Relaxed structures from a DFT study of one H2O molecule in amorphous HfAl2O5

They can include metastable forms, forms that only their symmetry keeps from distorting, and reference structures, such as a clean host or a free molecule. Many lattices were held, and may come from another functional. Learned potentials proposed many of the starting structures, and made any amorphous part.

A cell of the film with one added H2O (28 Al, 2 H, 14 Hf and 71 O atoms), relaxed in r2SCAN+rVV10:
115
Lattice="10.7325 -0.2375 -0.228 -0.2311 10.6139 0.0199 -0.227 0.023 10.953" pbc="T T T"
O 9.372 3.948 -0.158
O 9.493 0.055 -0.014
Hf 3.799 6.578 0.059
Al 9.045 7.228 0.081
Hf 8.859 2.062 0.382
O 4.489 4.799 0.431
O 10.516 8.46 0.39
Al 5.517 3.411 0.493
O 5.609 9.812 0.461
Hf 0.43 5.319 0.773
O 1.971 6.496 0.76
Al 6.22 8.204 0.762
Al 4.634 0.322 1.029
O 0.296 2.51 1.144
O 7.18 3.354 1.183
O 7.91 8.195 1.241
O 2.803 10.066 1.172
O 4.726 2.065 1.34
O 9.525 6.038 1.45
Al 8.075 4.914 1.553
O 4.951 7.332 1.606
Hf 9.487 9.703 1.706
O 8.577 0.998 2.122
O 0.741 0.126 2.372
Al 1.052 1.838 2.568
O 7.001 5.965 2.588
O 1.075 4.649 2.664
O 8.962 3.762 2.776
O 4.851 0.179 2.95
Hf 2.398 10.095 3.136
O 2.684 1.607 3.171
Al 4.482 2.132 3.213
Al 7.938 2.305 3.154
Al 5.291 6.619 3.264
Al 7.855 7.396 3.34
O 4.187 3.991 3.399
O 9.14 8.649 3.419
Al 10.533 3.856 3.611
Al 2.651 4.915 3.558
O 3.459 6.476 3.628
O 6.291 2.545 3.717
O 6.248 8.219 3.69
O 1.343 8.502 3.652
O 0.103 2.362 3.923
Al 5.233 9.59 4.162
O 3.62 9.029 4.472
O 8.388 1.478 4.721
O 8.725 6.616 4.737
Al 5.409 4.059 4.817
Al 2.607 7.57 4.836
Al 10.101 1.106 4.905
O 5.673 5.849 4.913
O 1.093 6.484 4.939
O 1.895 4.097 4.971
Hf -0.188 8.149 4.98
O 0.116 10.491 5.094
O 4.502 2.222 5.164
O 10.019 4.19 5.267
O 5.777 10.338 5.667
Hf 6.569 1.732 5.839
O 7.002 3.802 5.825
Hf 8.482 5.21 6.195
Al 0.742 5.263 6.162
Hf 2.906 3.017 6.318
O 3.426 6.927 6.39
O 1.534 8.673 6.376
O 4.423 4.344 6.492
O 9.772 8.632 6.476
O 10.493 1.434 6.6
Al 5.034 6.166 6.626
H 8.666 9.031 6.568
H 8.104 -0.095 6.785
O 10.402 6.142 6.864
O 7.758 9.544 7.018
O 2.381 1.265 7.094
Hf 0.61 10.421 7.123
O 6.1 7.531 7.198
Al 5.893 9.272 7.162
O 7.982 1.301 7.408
O 1.501 4.301 7.393
O 5.509 2.085 7.562
Al 9.407 2.291 7.698
O 8.955 3.943 7.912
O 4.25 9.152 7.894
O 8.15 6.216 7.998
Hf 2.658 7.985 8.007
Al 5.067 3.745 8.241
O 5.648 5.403 8.249
Hf 9.846 7.549 8.264
O 3.317 3.111 8.588
O 10.203 9.769 8.624
O 2.015 10.048 8.6
Al 2.925 1.159 8.846
O 6.18 10.183 8.761
Al 2.24 4.528 8.939
Al 6.635 6.792 8.908
O 2.994 6.096 9.044
Hf 8.263 10.389 9.148
Al 5.91 1.391 9.159
O 0.948 7.919 9.18
O 9.872 1.817 9.315
Al 8.659 4.977 9.378
O 8.207 8.274 9.495
Al 4.71 9.423 9.665
O 4.36 0.644 9.806
O 5.646 3.089 9.779
O 9.94 6.171 9.897
O 5.518 7.709 10.036
O 7.384 1.324 10.064
O 1.722 1.152 10.188
O 1.159 4.091 10.242
O 3.14 8.558 10.178
Al 0.602 2.425 10.434
O 7.463 5.921 10.46
Hf 1.243 9.529 10.472

A cell of the film with one added H2O (28 Al, 2 H, 14 Hf and 71 O atoms), relaxed in r2SCAN+rVV10:
115
Lattice="10.7325 -0.2375 -0.228 -0.2311 10.6139 0.0199 -0.227 0.023 10.953" pbc="T T T"
O 9.299 3.97 -0.099
O 9.451 0.039 -0.007
Hf 3.802 6.591 0.074
Al 9.056 7.242 0.064
Hf 8.849 2.034 0.394
O 10.509 8.461 0.398
O 5.635 9.831 0.411
Al 5.521 3.409 0.501
O 4.477 4.796 0.458
Al 6.246 8.218 0.718
Hf 0.426 5.373 0.773
O 1.97 6.538 0.773
Al 4.664 0.28 1.092
O 0.241 2.457 1.152
O 7.169 3.299 1.246
O 7.928 8.195 1.205
O 2.853 10.03 1.196
O 4.778 2.028 1.324
Al 8.112 4.877 1.496
O 9.524 6.062 1.458
O 4.98 7.36 1.574
Hf 9.499 9.699 1.732
O 8.548 0.988 2.132
O 0.77 0.076 2.405
O 7.012 5.909 2.539
Al 1.063 1.799 2.551
O 1.079 4.59 2.63
O 8.984 3.756 2.766
O 4.921 0.17 2.982
O 2.723 1.628 3.039
Al 7.893 2.345 3.111
Al 4.502 2.095 3.204
Al 5.314 6.641 3.225
Hf 2.446 10.068 3.213
Al 7.939 7.317 3.254
O 4.212 3.896 3.449
O 9.223 8.56 3.372
Al 2.666 4.771 3.502
O 3.448 6.325 3.508
Al 10.548 3.818 3.614
O 6.383 8.189 3.593
O 6.265 2.534 3.777
O 1.366 8.568 3.849
O 0.131 2.323 3.926
Al 5.354 9.507 4.083
O 3.825 8.717 4.234
O 8.383 1.551 4.693
O 8.691 6.599 4.741
Al 2.621 7.433 4.679
Al 5.46 4.069 4.81
Al 10.061 1.12 4.918
O 5.665 5.871 4.882
O 1.062 6.517 4.941
O 1.876 4.092 4.969
O 2.961 0.15 5.221
O 4.448 2.067 5.232
Hf -0.28 8.214 5.175
O -0.076 10.446 5.192
H 3.69 0.895 5.322
O 10.019 4.195 5.266
O 5.885 10.248 5.632
O 7.016 3.79 5.824
Hf 6.668 1.679 5.87
H 2.927 10.037 5.855
Al 0.727 5.298 6.14
Hf 8.474 5.215 6.181
Hf 2.866 3.077 6.378
O 4.447 4.338 6.441
O 3.39 6.97 6.359
O 10.504 1.56 6.571
Al 5.015 6.213 6.578
O 1.363 8.725 6.559
O 9.477 8.783 6.618
O 10.378 6.231 6.794
O 6.143 7.596 7.132
Al 5.728 9.266 7.109
Hf 0.503 10.512 7.205
O 2.232 1.443 7.31
O 8.067 1.141 7.397
O 1.516 4.402 7.405
O 5.612 2.151 7.559
Al 9.39 2.285 7.706
O 4.156 9.206 7.844
O 8.925 3.933 7.927
O 8.149 6.213 7.988
Hf 2.576 7.99 8.045
Al 5.102 3.802 8.232
O 5.624 5.482 8.199
Hf 9.808 7.61 8.212
O 3.375 3.214 8.615
O 1.992 10.089 8.646
O 6.247 10.114 8.609
O 10.243 9.824 8.742
Al 2.902 1.177 8.935
Al 6.659 6.841 8.877
Al 2.241 4.563 8.971
Al 5.93 1.448 9.143
O 2.985 6.129 9.069
Hf 8.292 10.408 9.13
O 0.91 7.93 9.235
O 9.875 1.834 9.329
Al 8.643 4.985 9.383
O 8.182 8.293 9.436
Al 4.714 9.44 9.627
O 4.418 0.656 9.714
O 5.705 3.152 9.78
O 9.925 6.167 9.895
O 7.375 1.288 10.05
O 5.52 7.738 9.988
O 3.156 8.565 10.156
O 1.763 1.19 10.303
O 1.14 4.107 10.262
O 7.448 5.947 10.444
Al 0.599 2.434 10.464
Hf 1.25 9.528 10.518

A cell of the film with one added H2O (28 Al, 2 H, 14 Hf and 71 O atoms), relaxed in r2SCAN+rVV10:
115
Lattice="10.7325 -0.2375 -0.228 -0.2311 10.6139 0.0199 -0.227 0.023 10.953" pbc="T T T"
O 9.367 3.963 -0.156
Al 9.022 7.197 0.004
O 9.419 0.03 0.086
Hf 3.813 6.579 0.052
Hf 8.847 2.085 0.384
O 4.472 4.788 0.432
Al 5.531 3.421 0.493
O 5.581 9.805 0.454
O -0.181 8.642 0.576
Hf 0.442 5.357 0.738
O 1.982 6.527 0.741
Al 6.23 8.197 0.745
Al 4.61 0.306 1.065
O 0.276 2.505 1.135
O 7.931 8.219 1.112
O 7.194 3.414 1.19
O 2.775 10.064 1.171
O 4.756 2.054 1.324
O 9.547 6.078 1.397
Al 8.109 4.958 1.527
O 4.978 7.314 1.601
Hf 9.589 9.525 1.666
O 8.547 1.198 2.163
O 0.724 0.133 2.375
Al 1.028 1.843 2.559
O 1.103 4.666 2.618
O 7.023 5.955 2.58
H 7.563 0.334 2.709
O 9.009 3.908 2.814
O 4.741 0.196 2.949
O 2.659 1.635 3.168
Al 4.479 2.113 3.213
Al 7.977 2.509 3.222
Hf 2.394 10.117 3.159
Al 5.267 6.545 3.267
O 4.194 3.962 3.4
O 6.939 10.274 3.391
Al 2.67 4.886 3.521
Al 7.787 7.303 3.501
O 9.046 8.616 3.451
O 3.442 6.456 3.605
O 6.302 2.554 3.736
O 1.289 8.563 3.728
O 6.169 8.025 3.835
H 7.724 9.81 3.755
O 0.115 2.404 3.914
Al -0.127 4.15 3.855
Al 5.334 9.596 4.09
O 3.655 9.032 4.441
O 8.47 1.663 4.777
O 8.715 6.592 4.826
Al 2.591 7.583 4.783
Al 10.147 1.193 4.949
Al 5.416 3.957 4.852
O 1.875 4.123 4.942
O 5.672 5.742 4.91
O 1.064 6.527 4.939
Hf -0.26 8.195 5.13
O 0.066 10.525 5.129
O 4.52 2.184 5.179
O 10.048 4.193 5.289
O 5.842 10.25 5.729
Hf 6.679 1.623 5.871
O 7.015 3.74 5.864
Hf 8.476 5.133 6.211
Al 0.759 5.298 6.157
Hf 2.882 3.003 6.288
O 3.422 6.95 6.365
O 1.447 8.689 6.431
O 4.409 4.311 6.496
Al 5.03 6.162 6.583
O 9.581 8.801 6.563
O 10.413 6.211 6.82
O -0.138 1.777 6.856
O 2.41 1.241 7.064
Al 5.712 9.237 7.15
O 6.148 7.564 7.154
Hf 0.541 10.446 7.165
O 8.109 1.071 7.418
O 1.534 4.337 7.377
O 5.641 2.099 7.559
Al 9.412 2.231 7.722
O 8.953 3.887 7.925
O 4.177 9.137 7.924
O 8.151 6.176 7.977
Hf 2.596 7.956 8.01
Al 5.093 3.747 8.207
O 5.639 5.431 8.21
Hf 9.806 7.59 8.186
O 3.34 3.087 8.559
O 2.001 10.056 8.594
O 10.238 9.807 8.738
O 6.252 10.094 8.658
Al 2.936 1.154 8.814
Al 2.267 4.51 8.93
Al 6.648 6.809 8.873
O 2.997 6.09 9.042
Al 5.922 1.404 9.156
O 0.912 7.924 9.164
Hf 8.294 10.398 9.178
O 9.857 1.789 9.361
Al 8.665 4.968 9.36
O 8.184 8.273 9.4
O 4.396 0.622 9.725
Al 4.707 9.409 9.664
O 5.656 3.107 9.771
O 9.933 6.169 9.851
O 5.513 7.706 10.015
O 7.363 1.284 10.084
O 1.757 1.18 10.177
O 1.161 4.091 10.223
O 3.129 8.552 10.17
Al 0.612 2.426 10.44
O 7.458 5.925 10.426
Hf 1.26 9.532 10.445

A cell of the film with one added H2O (28 Al, 2 H, 14 Hf and 71 O atoms), relaxed in r2SCAN+rVV10:
115
Lattice="10.4811 0.2632 -0.0373 0.2635 10.5905 -0.1359 -0.0382 -0.1349 10.8374" pbc="T T T"
O 6.553 5.893 0.049
Hf 4.69 6.855 0.013
Hf 4.443 10.191 0.046
O 3.788 1.771 0.305
O 7.989 1.848 0.402
O 8.652 7.152 0.387
O 5.787 8.596 0.423
O 8.694 10.002 0.67
O 5.48 3.462 0.791
O 3.275 8.47 0.804
O 2.515 3.873 0.877
Al 9.637 8.51 0.913
Al 1.736 5.474 1.141
Hf 1.899 1.839 1.333
O 1.175 10.464 1.298
O 5.908 0.293 1.366
O 10.244 2.479 1.42
O 10.593 5.475 1.451
Al 7.586 6.299 1.466
H 1.783 9.749 1.556
O 7.96 4.563 1.693
Al 9.715 4.108 1.833
O 4.472 6.317 1.989
O 3.367 0.469 2.097
Al 6.293 9.143 2.079
H 0.26 0.011 2.249
Hf 5.059 1.914 2.211
Hf 8.264 0.86 2.275
O 7.171 7.607 2.542
Al 3.389 7.801 2.468
O 2.092 6.489 2.633
O 9.861 8.432 2.761
O 6.966 2.328 3.025
O 4.772 8.866 3.048
O 7.514 10.009 3.154
O 9.926 0.549 3.286
O 3.988 3.422 3.315
Al 4.676 5.115 3.272
O 2.3 8.987 3.326
O 1.644 1.888 3.402
O 9.382 3.742 3.508
Al 3.76 10.273 3.547
Al 7.617 3.9 3.605
O 6.342 5.14 3.789
Al 8.271 8.286 3.771
Al 0.713 8.498 3.945
O 4.967 0.783 4.046
Al 1.856 5.848 4.26
Al 2.563 3.018 4.399
O 1.259 4.239 4.418
Al 0.748 0.692 4.527
O 3.618 5.639 4.636
O 8.579 6.718 4.649
O 2.594 0.406 5.08
Al 10.06 3.827 5.12
O 0.853 7.053 5.085
O 7.862 9.169 5.284
O 0.527 9.67 5.272
Hf 6.405 0.304 5.418
O 8.011 4.154 5.428
Al 7.04 5.808 5.53
O 0.039 1.888 5.598
O 7.914 1.529 5.766
O 5.96 7.218 5.908
O 3.11 3.299 6.117
Al 9.698 6.641 6.052
Al 4.085 4.799 6.162
O 5.777 4.586 6.349
O 5.282 9.719 6.44
Al 3.597 10.357 6.383
O 10.309 5.024 6.454
O 2.912 8.746 6.552
O 5.557 1.702 6.775
Al 1.126 8.632 6.792
O 9.909 8.161 7.016
Hf 9.52 1.081 7.14
Hf 7.024 3.145 7.062
O 8.095 6.452 7.059
Hf 7.61 8.487 7.125
O 3.549 6 7.271
Hf 4.599 7.746 7.252
O 7.917 10.475 7.543
O 8.965 2.935 7.622
O 0.833 10.122 7.738
Al 2.547 2.835 7.78
O 3.127 0.862 7.859
O 0.92 2.119 7.986
Al 4.96 1.398 8.446
Hf 10.296 4.273 8.406
O 1.474 7.487 8.397
O 1.819 4.382 8.518
O 6.235 7.629 8.507
O 7.23 4.575 8.732
Al 1.581 0.551 8.914
O 3.977 2.833 8.862
Al 2.721 5.889 8.883
Al 10.238 7.872 8.896
O 9.783 6.145 9.004
O 6.604 2.108 9.083
O 8.515 8.531 9.084
O 3.793 7.625 9.228
O 9.262 0.892 9.275
Hf 7.744 6.479 9.307
O 5.62 10.533 9.303
Hf 7.78 10.656 9.671
O 4.167 5.067 9.84
O 2.673 9.908 9.792
Al 2.136 8.171 10.1
O 9.294 3.674 10.167
O 1.063 1.519 10.324
Hf 7.141 3.541 10.498
Al 9.771 1.999 10.557
Al 3.912 3.431 10.567
O 2.206 6.323 10.62
O 0.367 8.218 10.551

A cell of the film with one added H2O (28 Al, 2 H, 14 Hf and 71 O atoms), relaxed in r2SCAN+rVV10:
115
Lattice="10.4811 0.2632 -0.0373 0.2635 10.5905 -0.1359 -0.0382 -0.1349 10.8374" pbc="T T T"
O 6.606 5.892 0.023
Hf 4.747 6.869 0.031
Hf 4.435 10.15 0.089
O 3.807 1.813 0.283
O 5.885 8.59 0.33
O 8.726 7.135 0.415
O 8.05 1.898 0.472
O 5.532 3.485 0.743
O 2.397 3.886 0.727
O 8.762 10.081 0.708
O 3.342 8.352 0.779
Al 9.649 8.556 0.886
Al 1.725 5.495 1.081
O 5.939 0.292 1.24
Hf 1.985 2 1.46
O 10.273 2.38 1.533
Al 7.591 6.324 1.461
O 7.984 4.6 1.715
Al 9.681 4.032 1.824
O 3.293 0.511 2.045
O 0.195 5.187 1.952
O 4.525 6.256 1.959
Al 6.39 9.217 1.989
Hf 5.141 1.887 2.167
Hf 8.525 0.9 2.353
O 2.131 6.484 2.523
O 7.152 7.637 2.519
Al 3.408 7.806 2.583
O 9.836 8.4 2.701
O 4.823 9.029 2.824
O 3.883 3.335 2.949
O 7.031 2.278 3.007
O 7.612 10.068 3.123
Al 4.681 4.974 3.156
O 2.258 9.105 3.213
O 10.213 0.357 3.316
O 1.705 2.087 3.51
O 9.348 3.593 3.515
Al 3.727 10.294 3.475
Al 7.608 3.847 3.642
Al 0.83 5.928 3.567
O 6.309 5.036 3.806
Al 8.277 8.239 3.752
Al 0.61 8.903 3.846
O 4.999 0.805 3.987
Al 2.564 3.456 4.365
O 1.051 4.419 4.417
O 3.843 7.429 4.405
Al 0.901 0.829 4.595
O 3.656 5.02 4.607
O 8.532 6.625 4.583
H 3.507 6.523 4.668
H 4.809 7.434 4.711
O 0.56 7.177 4.815
O 2.661 0.364 5.074
Al 10.011 3.849 5.164
O 7.844 9.115 5.257
Hf 6.431 0.306 5.35
O 0.567 9.808 5.432
O 8.022 4.131 5.451
Al 7.028 5.766 5.557
O 7.951 1.51 5.746
O 0.086 1.946 5.693
O 5.892 7.153 5.838
Al 9.684 6.721 6.006
O 3.01 3.203 6.153
Al 4.112 4.61 6.259
O 5.345 9.678 6.409
Al 3.666 10.371 6.387
O 5.825 4.541 6.478
O 10.224 5.078 6.504
O 2.919 8.816 6.689
O 5.582 1.663 6.778
Al 1.133 8.695 6.85
O 8.065 6.537 7.025
O 9.905 8.208 7.018
Hf 7.079 3.075 7.089
Hf 7.54 8.562 7.146
Hf 9.58 1.032 7.178
O 3.543 5.936 7.222
Hf 4.536 7.693 7.261
O 7.942 10.513 7.559
O 9.008 2.9 7.669
Al 2.496 2.773 7.808
O 3.119 0.855 7.88
O 0.787 10.079 7.914
O 0.908 2.058 8.243
Hf 10.264 4.319 8.43
O 1.459 7.488 8.368
Al 4.949 1.399 8.454
O 1.783 4.366 8.478
O 6.199 7.605 8.468
O 3.991 2.87 8.812
O 7.435 4.563 8.765
Al 2.686 5.878 8.855
Al 10.236 7.941 8.878
Al 1.611 0.48 9.024
O 9.78 6.199 9.022
O 6.602 2.129 9.122
O 8.483 8.561 9.107
O 3.759 7.505 9.209
O 9.219 0.934 9.314
Hf 7.758 6.515 9.291
O 5.607 10.533 9.294
O 2.768 9.807 9.76
Hf 7.479 0.115 9.868
O 4.107 5.086 9.889
Al 2.143 8.125 10.114
O 9.494 3.708 10.381
Al 3.94 3.43 10.53
Hf 7.207 3.552 10.533
O 1.977 6.29 10.516
O 0.375 8.341 10.538
O 1.073 1.16 10.604
Al 9.834 1.943 10.619

A cell of the film (28 Al, 14 Hf and 70 O atoms), relaxed in r2SCAN+rVV10:
112
Lattice="10.4811 0.2632 -0.0373 0.2635 10.5905 -0.1359 -0.0382 -0.1349 10.8374" pbc="T T T"
O 6.568 5.878 0.04
Hf 4.707 6.858 0.006
Hf 4.421 10.182 0.067
O 3.783 1.789 0.329
O 7.982 1.813 0.415
O 8.663 7.143 0.398
O 5.819 8.594 0.394
O 8.75 10.03 0.685
O 5.511 3.451 0.779
O 2.512 3.87 0.843
O 3.301 8.441 0.77
Al 9.641 8.499 0.914
Al 1.73 5.481 1.149
O 5.834 0.272 1.371
Hf 1.92 1.956 1.381
O 10.182 2.365 1.481
O 0.131 5.116 1.495
Al 7.583 6.293 1.467
O 7.958 4.556 1.711
Al 9.69 4.049 1.837
O 4.476 6.327 1.982
O 3.21 0.46 2.071
Al 6.311 9.164 2.063
Hf 5.106 1.915 2.225
Hf 8.476 0.853 2.295
Al 3.356 7.823 2.444
O 7.145 7.602 2.539
O 2.094 6.487 2.616
O 9.822 8.375 2.746
O 7.023 2.283 3.004
O 4.768 8.891 2.994
O 7.588 10.04 3.117
O 10.233 0.309 3.193
O 3.981 3.45 3.28
Al 4.666 5.145 3.275
O 1.636 2.032 3.418
O 2.307 8.975 3.359
O 9.381 3.669 3.518
Al 3.72 10.26 3.507
Al 7.614 3.875 3.612
O 6.33 5.11 3.804
Al 8.263 8.237 3.763
Al 0.593 8.881 3.807
O 4.958 0.772 4.007
Al 1.815 6.002 4.29
Al 2.543 3.187 4.39
O 1.214 4.375 4.442
Al 0.818 0.794 4.528
O 3.594 5.638 4.641
O 8.571 6.684 4.648
O 2.595 0.419 5.048
Al 10.045 3.88 5.139
O 0.827 7.207 5.147
O 7.816 9.133 5.255
Hf 6.412 0.299 5.38
O 8.022 4.15 5.431
O 0.469 9.809 5.351
Al 7.036 5.798 5.547
O 0.088 1.953 5.627
O 7.95 1.498 5.725
O 5.927 7.192 5.905
O 3.088 3.319 6.119
Al 9.701 6.687 6.052
Al 4.094 4.803 6.17
O 5.787 4.564 6.377
O 5.281 9.72 6.417
Al 3.592 10.357 6.353
O 10.284 5.062 6.486
O 2.902 8.753 6.538
Al 1.102 8.604 6.717
O 5.581 1.695 6.754
O 9.856 8.2 7.039
Hf 9.555 1.028 7.117
Hf 7.057 3.121 7.062
O 8.081 6.47 7.061
Hf 7.577 8.496 7.122
Hf 4.572 7.743 7.248
O 3.536 5.993 7.269
O 7.901 10.476 7.521
O 9 2.906 7.608
O 3.118 0.864 7.828
Al 2.538 2.818 7.79
O 0.83 10.07 7.775
O 0.93 2.086 8.153
Al 4.961 1.387 8.421
Hf 10.273 4.286 8.424
O 1.457 7.464 8.39
O 1.801 4.373 8.509
O 6.219 7.629 8.502
O 7.319 4.562 8.739
Al 1.587 0.493 8.939
O 3.979 2.818 8.857
Al 2.702 5.885 8.88
Al 10.233 7.912 8.893
O 9.776 6.167 9.026
O 6.607 2.115 9.072
O 8.491 8.552 9.111
O 9.231 0.875 9.248
O 3.779 7.571 9.213
Hf 7.741 6.492 9.305
O 5.611 10.544 9.309
O 2.73 9.85 9.736
Hf 7.761 10.639 9.663
O 4.158 5.059 9.851
Al 2.142 8.15 10.093
O 9.352 3.616 10.216
O 1.019 1.208 10.513
Hf 7.171 3.522 10.498
Al 9.754 1.914 10.572
Al 3.949 3.421 10.556
O 2.16 6.308 10.61
O 0.378 8.284 10.565

A cell of the film (28 Al, 14 Hf and 70 O atoms), relaxed in r2SCAN+rVV10:
112
Lattice="10.9359 -0.1394 -0.2525 -0.1407 10.7246 0.3074 -0.2555 0.3071 10.7412" pbc="T T T"
Al 6.705 0.94 -0.025
O 10.367 3.618 0.227
O 5.209 9.02 0.197
O 7.534 10.189 0.206
O 8.749 7.685 0.3
O 2.887 8.615 0.283
O 5.925 6.628 0.367
O 10.063 10.07 0.395
O 8.119 1.765 0.647
Hf 8.268 3.823 0.594
Al 4.281 7.529 0.586
Hf 0.938 0.607 0.808
Hf 10.698 8.165 0.791
Al 3.902 10.09 0.847
O 5.22 0.73 0.874
Al 8.976 0.221 1.008
O 1.021 6.712 1.069
Al 3.394 3.301 1.434
O 2.148 4.618 1.44
O 1.915 2.194 1.54
O 4.931 4.642 1.817
O 7.621 5.416 1.792
O 10.492 1.153 1.882
Al 8.328 7.012 1.862
O 0.989 9.524 2.055
Hf 0.33 3.381 2.32
Al 5.943 6.227 2.266
O 4.413 7.236 2.349
O 9.224 3.452 2.393
Al 4.798 0.83 2.603
Al 1.897 6.005 2.629
O 9.883 7.18 2.615
O 7.01 7.811 2.645
O 3.468 10.212 2.674
O 4.2 2.467 2.827
O 8.527 10.307 2.913
O 0.458 5.189 3.321
Al 2.037 9.38 3.432
O 2.153 7.615 3.521
O 6.113 0.301 3.584
Al 5.058 3.912 3.643
O 3.191 5.273 3.772
Hf 10.254 0.501 3.947
O 6.631 3.048 3.892
Al 8.372 3.317 3.871
Al 10.14 5.937 3.895
O 5.861 5.681 4.084
O 0.318 2.59 4.223
Hf 7.436 9.195 4.223
Hf 4.002 7.224 4.401
O 8.745 4.923 4.527
O 8.618 1.705 4.587
O 1.156 10.371 4.58
Al 6.841 1.376 4.791
O 8.252 7.409 5.011
O 5.639 8.334 5.024
Al 7.347 5.909 5.122
O 9.315 9.546 5.072
O 4.32 3.539 5.324
Al 3.005 4.687 5.428
O -0.104 6.768 5.615
O 3.155 8.673 5.762
Al 0.899 2.639 5.912
Al 9.823 8.048 5.858
O 2.439 1.803 5.978
O 1.385 4.441 6.025
O -0.007 0.999 6.142
O 3.484 6.198 6.143
O 6.973 10.403 6.087
O 4.178 0.239 6.241
O 6.185 1.909 6.387
Al 4.245 2.043 6.358
Hf 1.861 10.451 6.558
Hf 5.194 9.391 6.726
O 7.1 5.653 6.84
Al 0.563 5.755 6.932
O 0.295 9.067 6.978
Al 2.994 7.56 7.315
O 10.079 5.15 7.611
O 9.274 7.609 7.562
Hf 7.438 0.815 7.651
Al 10.547 1.04 7.695
O 0.531 2.805 7.697
O 4.773 7.621 7.743
O 8.983 2.14 7.961
O 3.853 2.572 8.041
Al 5.844 6.257 7.977
Al 8.467 6.086 8.099
O 1.657 6.584 8.106
O 1.348 0.389 8.203
Al 10.2 8.964 8.167
O 2.756 9.153 8.167
O 9.221 10.409 8.234
O 6.297 9.81 8.47
O 5.046 4.983 8.835
Hf 10.091 3.575 8.93
O 7.115 7.074 8.899
O 6.191 1.773 9.063
Hf 2.115 2.411 9.108
Al 5.08 3.216 9.229
O 8.418 4.788 9.394
O 1.234 4.244 9.545
Al 1.886 9.729 9.578
O 0.288 8.805 9.832
O 0.123 1.846 9.852
Hf 6.694 8.68 10.137
Hf 1.56 6.048 10.218
O 2.494 0.604 10.355
O 3.606 3.359 10.442
O 3.435 6.349 10.467
O 6.108 3.841 10.689
Al 4.951 5.261 10.705

A cell of the film with one added H2O (28 Al, 2 H, 14 Hf and 71 O atoms), relaxed in r2SCAN+rVV10:
115
Lattice="10.9359 -0.1394 -0.2525 -0.1407 10.7246 0.3074 -0.2555 0.3071 10.7412" pbc="T T T"
Al 6.715 0.943 -0.024
O 7.557 10.204 0.122
O 5.229 9.024 0.226
O 10.364 3.592 0.266
O 8.738 7.697 0.304
O 2.901 8.62 0.281
O 10.098 10.073 0.345
O 5.925 6.638 0.364
Al 4.289 7.532 0.587
O 8.123 1.744 0.674
Hf 8.284 3.801 0.659
Hf 0.963 0.611 0.82
Hf 10.692 8.181 0.799
Al 3.913 10.095 0.844
O 5.229 0.734 0.872
Al 8.996 0.195 0.97
O 1.02 6.725 1.082
Al 3.42 3.326 1.448
O 2.16 4.635 1.426
O 1.94 2.205 1.538
O 7.607 5.417 1.731
O 4.942 4.64 1.815
O 10.492 1.141 1.859
Al 8.325 7.004 1.866
O 0.984 9.532 2.07
Al 5.935 6.222 2.268
O 4.395 7.224 2.343
Hf 0.337 3.373 2.352
O 9.241 3.443 2.473
Al 4.796 0.831 2.598
Al 1.901 6.007 2.623
O 9.889 7.233 2.596
O 7.011 7.761 2.692
O 3.464 10.22 2.663
O 4.239 2.477 2.837
O 8.57 10.177 2.826
O 0.46 5.2 3.322
Al 2.046 9.377 3.438
O 2.144 7.613 3.522
O 6.107 0.296 3.575
Al 5.101 3.904 3.683
O 3.167 5.256 3.769
Al 10.155 5.998 3.848
Hf 10.262 0.478 3.911
O 6.688 3.092 3.995
Al 8.474 3.35 4.045
O 5.802 5.7 4.096
O 0.403 2.526 4.19
Hf 7.433 9.23 4.218
O 8.631 5.171 4.283
O 8.574 1.534 4.41
Hf 3.985 7.205 4.399
O 1.183 10.365 4.593
Al 6.833 1.374 4.778
O 5.599 8.35 4.984
Al 7.295 6.01 5.097
O 9.335 9.553 5.052
O 8.156 7.526 5.161
O 4.307 3.532 5.338
Al 2.974 4.667 5.419
O -0.154 6.78 5.62
O 9.377 3.392 5.743
O 3.14 8.664 5.765
Al 0.838 2.651 5.924
Al 9.786 8.071 5.894
O 2.403 1.822 6.036
O 1.35 4.447 6.028
O -0.043 1.01 6.147
O 3.436 6.184 6.138
O 6.952 10.378 6.098
O 4.16 0.245 6.195
H 9.464 4.243 6.238
O 6.197 1.878 6.402
Al 4.228 2.039 6.367
H 9.119 2.753 6.486
Hf 1.851 10.462 6.558
Hf 5.158 9.378 6.695
O 7.116 5.631 6.823
Al 0.567 5.786 6.928
O 0.284 9.073 6.991
Al 2.984 7.557 7.31
O 10.052 5.114 7.561
O 9.306 7.587 7.62
Hf 7.407 0.747 7.671
Al 10.563 1.015 7.713
O 0.54 2.796 7.736
O 4.767 7.593 7.705
O 8.985 2.135 7.913
Al 5.842 6.238 7.953
O 3.864 2.56 8.058
Al 8.455 6.086 8.124
O 1.64 6.599 8.113
O 1.331 0.372 8.22
Al 10.218 8.957 8.198
O 2.776 9.16 8.164
O 9.217 10.396 8.252
O 6.247 9.776 8.462
O 5.061 4.973 8.832
O 7.097 7.06 8.889
Hf 10.12 3.569 8.989
O 6.198 1.769 9.063
Hf 2.125 2.42 9.115
Al 5.093 3.211 9.238
O 8.463 4.796 9.426
O 1.217 4.271 9.555
Al 1.898 9.724 9.577
O 0.317 8.777 9.842
O 0.115 1.855 9.87
Hf 6.692 8.665 10.133
Hf 1.573 6.075 10.239
O 2.508 0.61 10.346
O 3.612 3.376 10.445
O 3.451 6.356 10.452
O 6.129 3.831 10.69
Al 4.976 5.26 10.702
